Relaxed crystal structures

CsCaBr3 (Pm-3m), relaxed in r2SCAN+rVV10:
{"group": "Pm-3m", "cell": {"a": 5.657}, "sites": [["Cs", "1a", 0, 0, 0], ["Ca", "1b", 0.5, 0.5, 0.5], ["Br", "3c", 0, 0.5, 0.5]]}

CsAuBr3 (I4/mmm), relaxed in r2SCAN+rVV10:
{"group": "I4/mmm", "cell": {"a": 7.679, "c": 11.267}, "sites": [["Cs", "4d", 0, 0.5, 0.25], ["Au", "2a", 0, 0, 0], ["Au", "2b", 0, 0, 0.5], ["Br", "8h", 0.2296, 0.2296, 0], ["Br", "4e", 0, 0, 0.2828]]}

Cs2PdBr6 (Fm-3m), relaxed in r2SCAN+rVV10:
{"group": "Fm-3m", "cell": {"a": 10.562}, "sites": [["Cs", "8c", 0.25, 0.25, 0.25], ["Pd", "4a", 0, 0, 0], ["Br", "24e", 0.236, 0, 0]]}

CsGeBr3 (R3m), relaxed in r2SCAN+rVV10:
{"group": "R3m", "cell": {"a": 7.827, "c": 9.848}, "sites": [["Cs", "3a", 0, 0, 0], ["Ge", "3a", 0, 0, 0.4767], ["Br", "9b", 0.1606, -0.1606, 0.3423]]}

Cs2PdBr5 (I4/mmm), relaxed in r2SCAN+rVV10:
{"group": "I4/mmm", "cell": {"a": 10.462, "c": 10.673}, "sites": [["Cs", "8f", 0.25, 0.25, 0.25], ["Pd", "2a", 0, 0, 0], ["Pd", "2b", 0, 0, 0.5], ["Br", "8i", 0.2384, 0, 0], ["Br", "8j", 0.2623, 0.5, 0], ["Br", "4e", 0, 0, 0.2409]]}

Cs2AuBr4 (Cmmm), relaxed in r2SCAN+rVV10:
{"group": "Cmmm", "cell": {"a": 18.37, "b": 7.664, "c": 7.496}, "sites": [["Cs", "4g", 0.3627, 0, 0], ["Cs", "4h", 0.1442, 0, 0.5], ["Au", "2a", 0, 0, 0], ["Au", "2c", 0.5, 0, 0.5], ["Br", "8n", 0, 0.2288, 0.2371], ["Br", "4g", 0.1756, 0, 0], ["Br", "4h", 0.3634, 0, 0.5]]}

Cs2PdBr5 (P4/mmm), relaxed in r2SCAN+rVV10:
{"group": "P4/mmm", "cell": {"a": 7.406, "c": 10.632}, "sites": [["Cs", "4i", 0, 0.5, 0.2511], ["Pd", "1a", 0, 0, 0], ["Pd", "1b", 0, 0, 0.5], ["Br", "4j", 0.2381, 0.2381, 0], ["Br", "4k", 0.2377, 0.2377, 0.5], ["Br", "2g", 0, 0, 0.2466]]}

CsInBr3 (Fm-3m), relaxed in r2SCAN+rVV10:
{"group": "Fm-3m", "cell": {"a": 11.394}, "sites": [["Cs", "8c", 0.25, 0.25, 0.25], ["In", "4a", 0, 0, 0], ["In", "4b", 0.5, 0.5, 0.5], ["Br", "24e", 0.2364, 0, 0]]}

CsAuBr3 (I4/mmm), relaxed in PBE0:
{"group": "I4/mmm", "cell": {"a": 7.958, "c": 11.724}, "sites": [["Cs", "4d", 0, 0.5, 0.25], ["Au", "2a", 0, 0, 0], ["Au", "2b", 0, 0, 0.5], ["Br", "8h", 0.2182, 0.2182, 0], ["Br", "4e", 0, 0, 0.2933]]}

Cs2PdBr5 (P4/mmm), relaxed in r2SCAN+rVV10:
{"group": "P4/mmm", "cell": {"a": 7.516, "c": 10.261}, "sites": [["Cs", "4i", 0, 0.5, 0.2587], ["Pd", "1a", 0, 0, 0], ["Pd", "1d", 0.5, 0.5, 0.5], ["Br", "4j", 0.235, 0.235, 0], ["Br", "2g", 0, 0, 0.2426], ["Br", "4k", 0.2695, 0.2695, 0.5]]}

Cs2PdBr5 (Cmcm), relaxed in r2SCAN+rVV10:
{"group": "Cmcm", "cell": {"a": 10.617, "b": 14.704, "c": 7.447}, "sites": [["Cs", "8g", 0.2557, 0.3689, 0.25], ["Pd", "4c", 0, 0.1261, 0.25], ["Br", "4a", 0, 0, 0], ["Br", "8f", 0, 0.2483, 0.0031], ["Br", "8g", 0.2338, 0.123, 0.25]]}
